Ag2POF5 (Imm2)

This crystal was built from Ag2AsOF5 (Imm2; itself a constructed crystal) by replacing As by P.

Structure relaxed by r2SCAN in our DFT code. Also run on that structure: G0W0@r2SCAN (VASP). Relaxed separately: PBEsol (our DFT code) and the machine-learned potential SevenNet-l3i5.

Computing times, on virtual CPUs of a shared Intel Xeon server
Method | k-points | One run
r2SCAN (our DFT code) | 6×6×6 | 2.4 min on 1 CPU
PBEsol (our DFT code) | 6×6×6 | 69 s on 1 CPU
r2SCAN+D3(BJ) (our DFT code) | 6×6×6 | 98 s on 1 CPU
HSE06 (VASP) | 3×3×3 | not given
G0W0@r2SCAN (VASP) | 3×3×3 | not given
evGW0@r2SCAN (VASP) | 3×3×3 | not given
SevenNet-l3i5 | n/a | under 1 s on 1 CPU
One run is the wall time to compute the 9-atom cell from scratch, at fixed geometry with those k-points, plus any analysis of its bands, orbitals and charges, which differs between methods. Semilocal runs correct the energies, forces and stresses of HSE06 (VASP) for a coarse k-mesh, and a single run's time leaves them out.

The G0W0@r2SCAN gap is rough, as its basis and k-mesh aren't fully converged. The formation energy's elemental references include orthorhombic P.

The crystal is orthorhombic, Imm2 (No. 44), with a = 5.948 Å, b = 7.834 Å, c = 6.129 Å. Its sites are O 2a (0, 0, 0.820); F 2a (0, 0, 0.293), 4c (0.282, 0, 0.544), 4d (0, 0.209, 0.544); P 2a (0, 0, 0.566); Ag 4d (0, 0.239, 0.004). P has 5 F at 1.64 to 1.68 and 1 O at 1.56 Å.

Property | Method and value
Band gap (eV) | r2SCAN gives 2.42, G0W0@r2SCAN gives 5.31, PBEsol gives 1.91
Formation energy (eV/atom) | r2SCAN gives −1.921, PBEsol gives −1.733, SevenNet-l3i5 gives −1.785
Volume per atom (Å³) | r2SCAN gives 15.87, PBEsol gives 16.06, SevenNet-l3i5 gives 17.09
Harmonic-mean electron mass (m_e) | r2SCAN gives 0.582, PBEsol gives 0.570
Mean electronic permittivity | r2SCAN gives 2.28, PBEsol gives 2.42
Highest TO phonon at Γ (cm⁻¹) | r2SCAN gives 948, PBEsol gives 902, SevenNet-l3i5 gives 916

In r2SCAN the gap is direct; the valence edge is mainly Ag d and O p. The self-consistent evGW0@r2SCAN in the program VASP gives a band gap of 5.59 eV.

At 0 K, r2SCAN finds it unstable, with imaginary vibration at the zone centre (down to 53i cm⁻¹).